Relaxed point defects in BiNbRb2O6 (P4mm)

Each is one defect in a periodic cell, named by the atoms that it adds and removes. Nearby atoms may have rearranged, and its site needn't be the most stable one. Unless it was free, the lattice is the bulk crystal's, which may come from another functional.

O in place of one Bi atom (Bi7Nb8O49Rb16, charge -2, atomic moments summing to 0.9 μB), loosely relaxed in r2SCAN:
80
Lattice="-11.6106 0 0 0 -11.6106 0 -5.8053 -5.8053 8.4766" pbc="T T T"
O -4.346 -7.179 0.005
Bi -5.864 -5.851 0.014
Nb -2.987 -2.988 0.14
Nb -8.756 -8.762 0.221
Nb -2.902 -8.695 0.182
Nb -8.71 -2.891 0.186
O -1.247 -1.347 0.151
O -0.427 -11.914 0.481
O -11.684 -11.839 1.818
O -2.895 -2.886 1.984
Rb -8.793 -11.621 2.058
O -5.793 -11.617 2.119
Rb -2.906 -11.589 2.117
Rb -11.625 -8.811 2.055
O -8.727 -8.711 2.122
Rb -5.819 -8.712 2.14
O -2.92 -8.685 2.073
O -11.618 -5.838 2.121
Rb -8.719 -5.815 2.141
Rb -11.587 -2.959 2.132
O -8.697 -2.909 2.076
O -5.801 -5.777 2.171
Rb -2.886 -5.809 2.16
Rb -5.815 -2.882 2.159
O -10.17 -13.07 4.11
O -13.076 -10.164 4.094
O -13.09 -13.088 4.175
O -7.322 -13.068 4.201
O -4.302 -13.087 4.207
Bi -5.807 -11.608 4.239
O -10.153 -10.149 4.161
O -7.315 -10.13 4.21
O -4.31 -10.13 4.21
O -13.073 -7.318 4.204
O -10.134 -7.311 4.238
O -7.337 -7.335 4.171
O -4.264 -7.33 4.173
Bi -11.609 -5.812 4.243
Bi -5.796 -5.793 4.211
O -13.093 -4.304 4.199
O -10.13 -4.312 4.22
O -7.337 -4.257 4.168
O -4.267 -4.264 4.152
Bi -11.625 -11.617 4.347
Nb -14.519 -14.522 4.416
Nb -8.696 -14.517 4.365
Nb -14.52 -8.694 4.361
Nb -8.684 -8.689 4.371
O -8.765 -14.443 6.222
O -14.453 -8.757 6.218
O -5.798 -5.815 6.166
O -14.503 -14.494 6.255
O -5.798 -11.614 6.343
O -8.693 -8.687 6.28
O -11.61 -5.805 6.346
Rb -11.622 -14.515 6.393
Rb -14.518 -11.616 6.393
O -11.582 -11.59 6.373
Rb -8.7 -11.6 6.36
Rb -11.607 -8.698 6.362
Rb -5.76 -8.596 6.43
Rb -8.585 -5.762 6.439
Rb -5.812 -14.626 6.479
Rb -14.622 -5.81 6.479
O -7.441 -15.732 8.405
O -7.241 -10 8.406
O -15.747 -7.43 8.405
O -9.992 -7.226 8.422
Bi -11.604 -17.401 8.47
O -13.069 -15.917 8.463
O -10.191 -15.866 8.45
O -15.824 -15.821 8.454
O -15.928 -13.068 8.467
O -13.104 -13.095 8.461
O -7.365 -12.964 8.453
Bi -17.404 -11.605 8.468
O -15.873 -10.186 8.459
O -12.997 -10.137 8.46
O -10.107 -10.097 8.474
O -12.968 -7.354 8.462

Rb in place of one O atom (Bi8Nb8O47Rb17, charge +1), loosely relaxed in r2SCAN:
80
Lattice="-11.6106 0 0 0 -11.6106 0 -5.8053 -5.8053 8.4766" pbc="T T T"
O -10.043 -7.397 -0.001
O -1.516 -4.29 0.046
Nb -2.919 -8.719 0.134
O -4.309 -4.311 0.057
Nb -8.711 -2.929 0.133
O -4.296 -1.514 0.075
O -1.492 -1.491 0.101
Nb -2.899 -2.905 0.195
O -2.94 -8.709 2.01
O -8.712 -2.94 2.009
Rb -8.682 -11.839 2.143
O -5.864 -11.557 2.114
Rb -2.911 -11.565 2.131
O -11.468 -11.468 2.117
Rb -8.84 -8.845 2.13
Rb -11.831 -8.681 2.142
Rb -5.707 -8.708 2.137
O -11.556 -5.865 2.11
O -5.873 -5.876 2.115
Rb -2.908 -5.858 2.129
Rb -8.709 -5.715 2.136
Rb -11.559 -2.912 2.13
Rb -5.852 -2.91 2.13
O -2.912 -2.913 2.127
O -13.1 -13.104 4.146
Nb -2.903 -2.9 4.06
O -10.112 -13.112 4.212
O -7.324 -13.136 4.233
O -4.287 -13.128 4.198
Bi -11.594 -11.599 4.238
Bi -5.824 -11.607 4.232
O -13.112 -10.111 4.202
O -4.314 -10.092 4.231
O -7.393 -10.047 4.245
O -10.043 -7.384 4.248
O -13.121 -7.327 4.237
O -4.323 -7.308 4.215
Bi -11.607 -5.823 4.234
Bi -5.811 -5.818 4.24
O -13.12 -4.297 4.168
O -10.094 -4.323 4.235
O -7.314 -4.329 4.204
O -4.306 -4.31 4.188
O -10.078 -10.071 4.346
O -7.343 -7.349 4.293
Nb -8.709 -14.533 4.407
Nb -14.525 -8.717 4.408
Nb -8.695 -8.694 4.81
O -14.476 -14.501 6.112
Rb -11.555 -14.525 6.3
O -8.715 -14.521 6.276
Rb -5.857 -14.517 6.312
Rb -14.523 -11.564 6.3
O -5.814 -11.619 6.349
O -14.524 -8.713 6.277
Rb -14.515 -5.865 6.313
O -11.618 -5.815 6.348
Rb -8.711 -11.671 6.431
O -11.631 -11.633 6.352
Rb -11.666 -8.71 6.431
Rb -5.751 -8.718 6.44
Rb -8.718 -5.755 6.439
O -5.826 -5.825 6.354
O -8.696 -8.673 6.608
Nb -14.496 -14.502 7.904
O -15.872 -15.883 8.377
O -7.297 -15.914 8.441
O -13.154 -13.152 8.43
O -10.143 -13.124 8.434
O -13.116 -10.138 8.423
Bi -17.397 -17.406 8.474
O -13.186 -15.852 8.47
O -10.126 -15.908 8.455
O -7.323 -13.136 8.461
Bi -11.616 -11.624 8.471
Bi -5.803 -11.633 8.471
O -15.897 -10.129 8.454
O -15.914 -7.299 8.452
O -13.13 -7.32 8.462
Bi -11.627 -5.808 8.469

Rb in place of one O atom (Bi8Nb8O47Rb17, charge +3), loosely relaxed in r2SCAN:
80
Lattice="-11.6106 0 0 0 -11.6106 0 -5.8053 -5.8053 8.4766" pbc="T T T"
Bi -11.596 -11.603 0.003
Bi -11.603 -5.832 -0.001
Bi -5.813 -5.819 0
O -4.309 -4.311 0.049
Nb -2.919 -8.72 0.142
O -1.495 -4.313 0.071
Nb -8.713 -2.925 0.14
O -4.312 -1.499 0.08
O -1.496 -1.495 0.095
Nb -2.898 -2.911 0.196
O -2.934 -8.71 1.999
O -8.713 -2.933 1.997
Rb -8.696 -11.821 2.14
Rb -2.912 -11.565 2.132
O -11.479 -11.492 2.122
O -5.89 -11.521 2.12
Rb -8.812 -8.816 2.135
Rb -11.813 -8.698 2.141
Rb -5.698 -8.7 2.137
O -11.519 -5.893 2.118
O -5.843 -5.869 2.12
Rb -2.908 -5.86 2.132
Rb -8.697 -5.705 2.137
Rb -11.559 -2.91 2.134
Rb -5.854 -2.909 2.13
O -2.914 -2.915 2.125
Nb -2.909 -2.901 4.059
O -13.108 -13.104 4.157
O -10.114 -13.106 4.214
O -7.301 -13.114 4.214
O -4.309 -13.107 4.178
Bi -11.599 -11.604 4.244
Bi -5.826 -11.605 4.241
O -13.113 -10.114 4.202
O -4.335 -10.111 4.216
O -13.111 -7.307 4.213
O -4.33 -7.304 4.219
Bi -11.608 -5.823 4.24
Bi -5.814 -5.818 4.246
O -13.107 -4.311 4.168
O -10.108 -4.335 4.214
O -7.307 -4.328 4.2
O -4.31 -4.305 4.201
O -10.075 -10.069 4.32
O -7.366 -10.077 4.267
O -10.073 -7.362 4.281
O -7.354 -7.358 4.273
Nb -8.711 -14.529 4.415
Nb -14.523 -8.717 4.415
Nb -8.701 -8.698 4.82
O -14.483 -14.502 6.113
Rb -11.559 -14.522 6.302
O -8.713 -14.52 6.265
Rb -5.857 -14.522 6.313
Rb -14.52 -11.567 6.301
O -14.524 -8.715 6.266
Rb -14.52 -5.864 6.313
Rb -8.715 -11.67 6.433
O -11.629 -11.646 6.357
O -5.814 -11.62 6.356
Rb -11.666 -8.715 6.433
Rb -5.754 -8.716 6.439
O -11.613 -5.817 6.355
Rb -8.714 -5.758 6.439
O -5.822 -5.839 6.359
O -8.698 -8.681 6.609
Nb -14.501 -14.507 7.9
O -15.871 -15.876 8.408
O -13.162 -15.877 8.442
O -10.143 -15.919 8.437
O -7.294 -15.915 8.438
O -10.143 -13.115 8.434
O -7.296 -13.116 8.446
O -15.916 -10.151 8.437
O -13.116 -10.142 8.424
O -15.921 -7.297 8.449
O -13.117 -7.3 8.444
O -15.874 -13.173 8.459
O -13.163 -13.161 8.457
Bi -11.628 -5.806 8.475

Rb in place of one Bi atom (Bi7Nb8O48Rb17, charge -2, atomic moments summing to 1.6 μB), loosely relaxed in r2SCAN:
80
Lattice="-11.6106 0 0 0 -11.6106 0 -5.8053 -5.8053 8.4766" pbc="T T T"
Rb -11.63 -11.586 0.044
Bi -5.801 -11.609 0.018
O -7.235 -10.09 0.004
O -4.385 -10.078 0.001
O -10.102 -7.246 0.018
O -1.528 -7.225 0.003
Bi -11.609 -5.807 0.018
O -10.084 -4.381 0.016
O -1.513 -4.365 0.004
O -7.238 -1.517 0.015
O -4.373 -1.511 0.019
Nb -8.649 -8.653 0.211
Nb -2.968 -8.638 0.195
Nb -2.95 -2.964 0.211
Nb -8.659 -2.95 0.216
Rb -8.769 -11.616 2.115
O -5.792 -11.607 2.13
Rb -2.826 -11.603 2.106
Rb -11.618 -8.784 2.11
O -8.711 -8.704 2.089
O -2.91 -8.699 2.068
O -11.613 -5.818 2.129
O -5.821 -5.79 2.085
O -8.69 -2.918 2.099
O -2.905 -2.898 2.089
Rb -11.602 -2.841 2.114
Rb -5.8 -8.722 2.172
Rb -8.724 -5.806 2.173
Rb -2.888 -5.809 2.171
Rb -5.802 -2.886 2.172
O -11.568 -11.654 2.412
O -4.285 -7.321 4.142
Bi -5.796 -5.813 4.118
O -7.29 -13.091 4.215
O -4.318 -13.091 4.215
Bi -5.801 -11.61 4.247
O -13.123 -10.095 4.226
O -7.294 -10.128 4.201
O -4.317 -10.129 4.218
O -13.09 -7.293 4.217
O -10.128 -7.29 4.215
O -7.316 -7.325 4.16
Bi -11.61 -5.808 4.247
O -13.09 -4.314 4.201
O -10.129 -4.318 4.214
O -7.317 -4.29 4.172
O -4.285 -4.293 4.161
O -13.126 -13.118 4.258
O -10.093 -13.125 4.28
Bi -11.615 -11.605 4.345
O -10.102 -10.094 4.258
Nb -14.505 -14.51 4.393
Nb -8.706 -14.513 4.379
Nb -14.504 -8.716 4.413
Nb -8.709 -8.715 4.394
O -5.804 -5.808 6.074
O -14.472 -14.469 6.25
O -8.752 -14.466 6.25
O -14.479 -8.739 6.26
O -8.748 -8.747 6.251
Rb -5.803 -14.552 6.395
Rb -11.611 -14.53 6.371
Rb -14.531 -11.609 6.375
O -11.607 -11.613 6.353
Rb -8.69 -11.608 6.372
O -5.799 -11.609 6.369
Rb -11.61 -8.689 6.375
Rb -5.791 -8.66 6.406
Rb -14.56 -5.823 6.404
O -11.615 -5.81 6.369
Rb -8.674 -5.805 6.39
O -15.686 -15.707 8.248
O -7.537 -15.69 8.249
O -15.717 -7.513 8.344
O -7.529 -7.514 8.251
O -13.058 -13.053 8.423
O -10.176 -13.04 8.441
O -13.056 -10.162 8.427
O -10.169 -10.159 8.424
Bi -11.617 -11.602 8.457

Rb in place of one Bi atom (Bi7Nb8O48Rb17, charge -1, atomic moments summing to 0.9 μB), loosely relaxed in r2SCAN:
80
Lattice="-11.6106 0 0 0 -11.6106 0 -5.8053 -5.8053 8.4766" pbc="T T T"
O -7.177 -10.063 0.007
O -4.305 -10.125 0.021
O -10.096 -7.253 0.009
O -1.484 -7.306 0.021
Bi -11.584 -5.808 0.019
O -1.547 -4.433 0.012
O -10.098 -4.346 0.033
O -7.292 -4.316 0
O -7.261 -1.513 0.033
O -4.353 -1.512 0.014
Bi -5.802 -0.026 0.019
Rb -0.18 -11.431 0.086
Nb -8.736 -2.874 0.137
Nb -8.645 -8.668 0.201
Nb -3.047 -8.563 0.22
Nb -2.941 -2.964 0.205
Rb -8.763 -11.581 2.094
O -5.767 -11.606 2.128
Rb -2.835 -11.626 2.146
Rb -11.595 -8.775 2.146
O -8.691 -8.695 2.089
O -2.861 -8.748 2.059
O -11.612 -5.845 2.128
Rb -8.719 -5.815 2.144
O -5.815 -5.792 2.094
O -8.733 -2.876 2.129
Rb -5.796 -2.89 2.144
O -2.914 -2.918 2.093
Rb -11.64 -2.848 2.094
Rb -5.806 -8.729 2.19
Rb -2.88 -5.805 2.19
O -11.535 -11.686 2.428
O -4.271 -7.335 4.141
Bi -5.784 -5.825 4.128
O -7.286 -13.099 4.19
O -4.307 -13.1 4.212
Bi -5.793 -11.614 4.242
O -7.281 -10.128 4.198
O -4.301 -10.131 4.234
O -13.088 -7.307 4.235
O -10.119 -7.303 4.208
O -7.3 -7.315 4.19
Bi -11.605 -5.818 4.243
O -13.088 -4.325 4.199
O -10.118 -4.327 4.189
O -7.315 -4.291 4.198
O -4.292 -4.309 4.19
Nb -8.698 -2.911 4.157
O -13.119 -13.13 4.27
O -13.118 -10.1 4.272
O -10.087 -10.103 4.267
Nb -14.48 -14.51 4.394
O -10.062 -13.162 4.393
Bi -11.598 -11.622 4.359
Nb -8.71 -8.739 4.393
Nb -14.497 -8.723 4.454
O -5.772 -5.834 6.106
O -14.464 -14.482 6.256
Rb -5.743 -14.516 6.32
O -8.812 -14.408 6.254
O -8.738 -8.756 6.254
O -14.501 -8.719 6.323
Rb -8.702 -5.867 6.322
Rb -11.606 -14.547 6.373
Rb -14.525 -11.611 6.392
O -11.623 -11.597 6.365
Rb -8.674 -11.613 6.373
O -5.795 -11.611 6.367
Rb -11.608 -8.695 6.392
Rb -5.8 -8.67 6.418
Rb -14.549 -5.81 6.418
O -11.604 -5.817 6.367
O -7.659 -15.56 7.823
O -15.668 -15.749 8.28
O -7.47 -7.556 8.28
O -13.039 -13.055 8.436
O -10.164 -10.18 8.437
O -15.796 -7.418 8.392
O -10.19 -13.028 8.47
Bi -11.662 -11.558 8.463

Rb in place of one Bi atom (Bi7Nb8O48Rb17, charge -3, atomic moments summing to 0.8 μB), loosely relaxed in r2SCAN:
80
Lattice="-11.6106 0 0 0 -11.6106 0 -5.8053 -5.8053 8.4766" pbc="T T T"
Rb -11.625 -11.592 0.04
Bi -5.801 -11.61 0.019
O -7.231 -10.091 0.005
O -4.388 -10.08 0.004
O -10.103 -7.242 0.018
O -1.527 -7.22 0.006
Bi -11.608 -5.808 0.019
O -10.083 -4.386 0.015
O -1.512 -4.369 0.005
O -7.233 -1.518 0.014
O -4.376 -1.51 0.019
Nb -8.656 -8.663 0.21
Nb -2.955 -8.652 0.196
Nb -2.942 -2.954 0.209
Nb -8.664 -2.944 0.213
Rb -8.779 -11.615 2.111
O -5.794 -11.607 2.135
Rb -2.823 -11.605 2.102
Rb -11.616 -8.786 2.106
O -8.709 -8.702 2.089
O -2.911 -8.698 2.074
O -11.613 -5.815 2.134
O -5.819 -5.791 2.086
O -8.692 -2.917 2.095
O -2.907 -2.901 2.088
Rb -11.604 -2.831 2.11
Rb -5.8 -8.717 2.167
Rb -8.722 -5.806 2.17
Rb -2.892 -5.809 2.167
Rb -5.803 -2.888 2.169
O -11.579 -11.642 2.402
O -4.285 -7.321 4.139
Bi -5.801 -5.808 4.127
O -7.289 -13.089 4.215
O -4.32 -13.089 4.216
Bi -5.803 -11.611 4.248
O -13.125 -10.093 4.23
O -7.293 -10.129 4.201
O -4.319 -10.13 4.219
O -13.089 -7.291 4.218
O -10.129 -7.288 4.217
O -7.319 -7.326 4.155
Bi -11.609 -5.806 4.248
O -13.089 -4.315 4.2
O -10.132 -4.319 4.215
O -7.321 -4.286 4.165
O -4.283 -4.29 4.156
O -13.128 -13.119 4.253
O -10.093 -13.126 4.268
Bi -11.61 -11.61 4.331
O -10.101 -10.091 4.254
Nb -14.504 -14.509 4.398
Nb -8.71 -14.509 4.396
Nb -14.508 -8.712 4.405
Nb -8.711 -8.716 4.398
O -5.799 -5.813 6.076
O -14.473 -14.471 6.249
O -8.747 -8.747 6.249
O -8.749 -14.469 6.253
O -11.609 -11.611 6.345
O -14.479 -8.739 6.255
Rb -5.805 -14.563 6.405
Rb -11.61 -14.525 6.373
Rb -14.529 -11.612 6.376
Rb -8.695 -11.61 6.373
O -5.8 -11.61 6.366
Rb -11.608 -8.691 6.376
Rb -5.796 -8.656 6.41
Rb -14.564 -5.817 6.409
O -11.613 -5.809 6.365
Rb -8.661 -5.804 6.401
O -15.69 -15.708 8.262
O -7.527 -15.694 8.274
O -15.717 -7.514 8.334
O -7.525 -7.514 8.264
O -13.06 -13.053 8.422
O -10.173 -13.043 8.441
O -13.055 -10.162 8.424
O -10.166 -10.158 8.423
Bi -11.615 -11.604 8.454

Nb in place of one O atom (Bi8Nb9O47Rb16, charge +3), loosely relaxed in r2SCAN:
80
Lattice="-11.6106 0 0 0 -11.6106 0 -5.8053 -5.8053 8.4766" pbc="T T T"
O -4.241 -1.499 0.042
O -10.092 -1.449 0.036
Nb -2.998 -8.694 0.104
Bi -5.756 -5.762 0.09
O -4.258 -4.266 0.13
O -1.498 -4.233 0.051
Nb -8.691 -2.997 0.1
O -1.451 -1.449 0.152
Nb -2.88 -2.877 0.285
O -10.008 -10.015 0.469
O -8.572 -8.608 1.903
Rb -8.432 -12.115 2.003
O -3.044 -8.667 1.984
Rb -12.112 -8.431 1.987
O -8.676 -3.047 1.982
O -5.787 -11.582 2.052
Rb -5.826 -8.722 2.118
O -11.582 -5.791 2.075
Rb -8.719 -5.842 2.117
Rb -5.82 -2.912 2.146
Rb -2.898 -11.529 2.154
O -11.239 -11.236 2.158
O -5.845 -5.851 2.156
Rb -2.916 -5.812 2.15
Rb -11.53 -2.893 2.151
O -2.875 -2.854 2.205
Nb -9.813 -9.801 2.479
O -8.445 -10.277 3.935
O -10.267 -8.401 3.918
O -13.198 -10.029 4.142
Nb -14.5 -14.471 4.225
O -10.052 -13.242 4.152
Bi -5.771 -11.669 4.218
Bi -11.698 -5.739 4.22
O -7.27 -4.415 4.219
O -13.098 -4.234 4.245
O -4.26 -4.244 4.233
O -7.292 -13.219 4.265
O -13.094 -13.076 4.259
O -4.254 -13.081 4.268
O -4.386 -10.016 4.267
O -13.169 -7.271 4.262
O -7.257 -7.298 4.31
O -4.375 -7.246 4.266
Bi -5.714 -5.721 4.266
O -10.028 -4.448 4.271
Nb -8.703 -14.566 4.426
Bi -11.627 -11.643 4.433
Nb -14.551 -8.711 4.424
Nb -8.533 -8.532 4.738
O -8.711 -14.556 6.301
O -14.521 -14.512 6.303
Rb -11.555 -14.532 6.341
Rb -14.534 -11.552 6.343
O -14.533 -8.708 6.305
O -11.483 -5.904 6.325
Rb -5.832 -14.473 6.383
Rb -8.73 -11.667 6.438
O -5.91 -11.489 6.353
Rb -11.658 -8.72 6.435
Rb -14.48 -5.831 6.385
O -5.709 -5.723 6.397
O -11.569 -11.51 6.537
O -8.698 -8.7 6.519
Rb -5.725 -8.653 6.499
Rb -8.651 -5.74 6.494
Nb -14.386 -14.383 8.187
O -13.152 -15.919 8.379
O -10.118 -15.925 8.425
O -15.917 -13.163 8.423
O -13.071 -13.072 8.404
O -10.166 -13.127 8.411
O -7.398 -13.059 8.415
Bi -5.833 -11.6 8.438
O -13.118 -10.156 8.439
O -15.919 -10.125 8.429
O -13.068 -7.387 8.402
Bi -11.602 -5.831 8.43
Bi -17.398 -17.396 8.475
O -7.25 -15.89 8.456

Nb in place of one O atom (Bi8Nb9O47Rb16, charge +5), loosely relaxed in r2SCAN:
80
Lattice="-11.6106 0 0 0 -11.6106 0 -5.8053 -5.8053 8.4766" pbc="T T T"
O -1.543 -10.134 0.012
Bi -5.754 -5.758 0.01
O -4.316 -4.255 0.029
O -4.26 -1.492 0.031
O -10.081 -1.35 0.043
Bi -5.75 -0.086 0.012
Nb -2.987 -8.697 0.112
Nb -8.705 -2.981 0.086
O -1.494 -1.494 0.093
O -10.371 -9.827 0.22
Nb -2.915 -2.898 0.161
O -8.086 -9.715 1.111
O -3.04 -8.674 1.988
O -8.695 -3.042 1.952
Rb -2.89 -11.543 2.142
O -11.247 -11.273 2.118
Nb -9.734 -9.836 2.086
Rb -12.119 -8.441 2.112
O -11.595 -5.765 2.073
Rb -8.675 -5.761 2.109
O -5.817 -5.842 2.118
Rb -2.933 -5.827 2.121
Rb -11.536 -2.887 2.115
Rb -5.828 -2.935 2.141
O -2.907 -2.902 2.126
Rb -8.428 -12.177 2.237
O -5.767 -11.617 2.157
Rb -5.783 -8.684 2.161
O -9.536 -8.155 2.943
O -9.917 -10.307 4.047
O -13.09 -13.093 4.147
Nb -2.896 -2.908 4.089
O -10.118 -13.156 4.199
O -13.025 -10.083 4.178
O -7.254 -10.065 4.218
O -4.291 -10.124 4.248
Bi -5.756 -5.755 4.232
Bi -11.684 -5.728 4.215
O -7.263 -4.324 4.216
O -4.253 -4.302 4.223
O -13.094 -4.247 4.214
O -7.252 -13.168 4.334
O -4.229 -13.147 4.302
Bi -11.612 -11.661 4.306
Bi -5.722 -11.679 4.266
O -13.194 -7.291 4.267
O -4.377 -7.314 4.262
O -7.34 -7.218 4.336
O -10.029 -4.36 4.253
Nb -14.555 -8.704 4.416
Nb -8.691 -14.576 4.464
Nb -8.428 -8.713 4.596
O -14.445 -14.596 6.318
Rb -11.565 -14.52 6.317
O -8.718 -14.538 6.313
O -5.79 -11.559 6.346
Rb -14.489 -11.544 6.281
O -14.536 -8.715 6.278
O -11.601 -5.821 6.345
O -5.753 -5.736 6.348
Rb -5.83 -14.495 6.375
O -11.543 -11.576 6.363
Rb -8.696 -11.641 6.384
Rb -11.632 -8.701 6.352
O -8.792 -8.656 6.398
Rb -5.737 -8.666 6.448
Rb -14.502 -5.825 6.393
Rb -8.718 -5.767 6.437
Nb -14.511 -14.221 8.108
O -10.186 -15.847 8.446
O -13.016 -13.146 8.411
O -10.14 -13.058 8.394
O -7.342 -13.083 8.425
O -15.846 -13.015 8.447
Bi -5.882 -11.546 8.44
O -13.126 -10.188 8.355
O -15.954 -10.099 8.418
O -7.351 -10.046 8.432
O -13.119 -7.387 8.442
Bi -5.872 -5.817 8.413

Nb in place of one O atom (Bi8Nb9O47Rb16, charge +7), loosely relaxed in r2SCAN:
80
Lattice="-11.6106 0 0 0 -11.6106 0 -5.8053 -5.8053 8.4766" pbc="T T T"
O -1.566 -10.081 0.035
O -1.511 -7.21 0.027
O -10.108 -10.26 0.124
Nb -8.669 -8.683 0.145
Nb -2.889 -8.631 0.204
O -1.26 -1.652 0.201
O -1.431 -3.968 0.539
O -8.373 -2.841 1.648
O -3.185 -2.532 2.046
O -11.789 -12.146 2.116
Rb -8.677 -11.706 2.109
O -5.849 -11.628 2.094
Rb -3.094 -11.353 2.128
Rb -11.622 -8.701 2.127
O -8.696 -8.697 2.094
Rb -5.783 -8.723 2.137
O -2.927 -8.624 2.07
O -11.38 -5.901 2.086
Rb -8.581 -5.789 2.112
O -5.774 -5.789 2.078
Rb -2.905 -5.764 2.132
Rb -10.643 -3.276 2.09
Rb -5.796 -2.893 2.149
Nb -13.029 -2.357 2.187
O -13.039 -3.889 3.626
O -13.172 -13.077 3.988
O -10.092 -10.136 4.121
Nb -8.703 -8.696 4.083
O -13.118 -7.206 4.142
O -10.097 -13.171 4.196
Bi -5.827 -11.55 4.22
O -13.079 -10.108 4.152
O -7.326 -10.101 4.215
O -4.305 -10.085 4.244
O -10.088 -7.326 4.213
O -7.315 -7.321 4.219
O -4.317 -7.278 4.224
Bi -11.55 -5.785 4.193
Bi -5.827 -5.847 4.219
O -7.219 -4.295 4.247
O -7.256 -13.108 4.255
O -4.338 -13.095 4.344
Bi -11.555 -11.597 4.273
Nb -14.493 -8.665 4.313
O -9.959 -4.376 4.3
O -4.272 -4.363 4.261
Nb -14.727 -14.525 4.558
Nb -8.611 -14.491 4.581
Rb -11.57 -8.675 6.171
O -14.471 -8.627 6.222
Rb -11.615 -14.541 6.316
O -11.616 -11.703 6.339
Rb -14.509 -11.62 6.302
Rb -8.703 -11.62 6.321
O -8.656 -8.765 6.325
Rb -5.787 -8.715 6.333
O -11.705 -5.76 6.256
Rb -8.708 -5.806 6.348
O -14.499 -14.561 6.372
O -8.654 -14.483 6.387
O -5.924 -11.574 6.388
O -5.793 -5.888 6.402
Rb -14.526 -5.807 6.359
Rb -5.826 -14.491 6.481
O -12.875 -10.197 8.215
Nb -8.887 -8.756 8.151
O -13.043 -7.229 8.214
O -15.791 -10.033 8.268
Nb -14.144 -8.882 8.304
Bi -11.602 -17.349 8.433
O -10.131 -15.87 8.411
O -15.907 -13.133 8.444
O -10.097 -13.121 8.408
O -10.079 -10.168 8.406
O -10.057 -7.266 8.359
Bi -5.933 -17.273 8.452
O -13.154 -15.906 8.454
O -13.131 -13.126 8.462
Bi -11.545 -11.735 8.466
Bi -17.37 -11.57 8.462

Nb in place of one O atom (Bi8Nb9O47Rb16, charge +4, atomic moments summing to 0.9 μB), loosely relaxed in r2SCAN:
80
Lattice="-11.6106 0 0 0 -11.6106 0 -5.8053 -5.8053 8.4766" pbc="T T T"
Bi -11.59 -11.592 0.002
O -1.441 -10.092 0.01
O -4.243 -1.502 0.049
O -10.097 -1.437 0.035
Nb -2.995 -8.695 0.11
Bi -5.753 -5.762 0.083
O -4.266 -4.276 0.118
O -1.497 -4.234 0.058
Nb -8.683 -3.002 0.108
O -1.45 -1.444 0.179
Nb -2.882 -2.881 0.291
O -10.028 -10.023 0.481
O -8.54 -8.585 1.867
Rb -8.433 -12.098 1.999
O -3.032 -8.675 1.989
Rb -12.099 -8.428 1.991
O -8.685 -3.035 1.984
O -5.789 -11.581 2.054
Rb -5.815 -8.728 2.12
O -11.582 -5.787 2.078
Rb -8.726 -5.838 2.12
Rb -2.921 -5.821 2.146
Rb -5.826 -2.915 2.144
Rb -2.914 -11.536 2.152
O -5.858 -5.859 2.162
Rb -11.536 -2.905 2.15
O -2.896 -2.876 2.207
O -11.192 -11.196 2.262
Nb -9.777 -9.749 2.484
O -8.44 -10.248 3.938
O -10.237 -8.363 3.918
O -13.117 -10.052 4.146
O -10.079 -13.158 4.163
O -13.127 -13.104 4.229
Bi -5.765 -11.675 4.217
Bi -11.704 -5.735 4.219
O -7.295 -4.399 4.223
O -13.12 -4.251 4.248
O -4.282 -4.268 4.234
Nb -2.921 -2.893 4.221
O -7.308 -13.209 4.261
O -4.275 -13.106 4.269
O -4.343 -10.04 4.258
O -13.161 -7.283 4.258
O -7.25 -7.293 4.313
O -4.364 -7.269 4.265
Bi -5.728 -5.733 4.269
O -10.054 -4.402 4.262
Nb -8.697 -14.566 4.427
Bi -11.686 -11.698 4.417
Nb -14.55 -8.704 4.422
Nb -8.521 -8.517 4.773
O -14.535 -14.524 6.294
Rb -11.559 -14.545 6.34
O -8.718 -14.546 6.292
Rb -14.549 -11.557 6.34
O -5.903 -11.485 6.347
O -14.525 -8.714 6.29
O -11.475 -5.909 6.318
Rb -5.835 -14.476 6.386
Rb -8.719 -11.661 6.438
Rb -11.649 -8.719 6.433
Rb -14.484 -5.836 6.384
O -5.73 -5.73 6.395
O -11.527 -11.52 6.482
O -8.692 -8.693 6.549
Rb -5.717 -8.658 6.504
Rb -8.656 -5.734 6.499
Nb -14.383 -14.381 8.173
O -13.062 -13.059 8.35
O -13.154 -15.917 8.371
O -10.117 -15.921 8.42
O -15.914 -13.163 8.422
O -10.174 -13.123 8.427
O -7.398 -13.067 8.41
Bi -5.831 -11.6 8.437
O -13.111 -10.166 8.422
O -15.913 -10.123 8.429
O -13.072 -7.391 8.4
Bi -11.602 -5.832 8.428
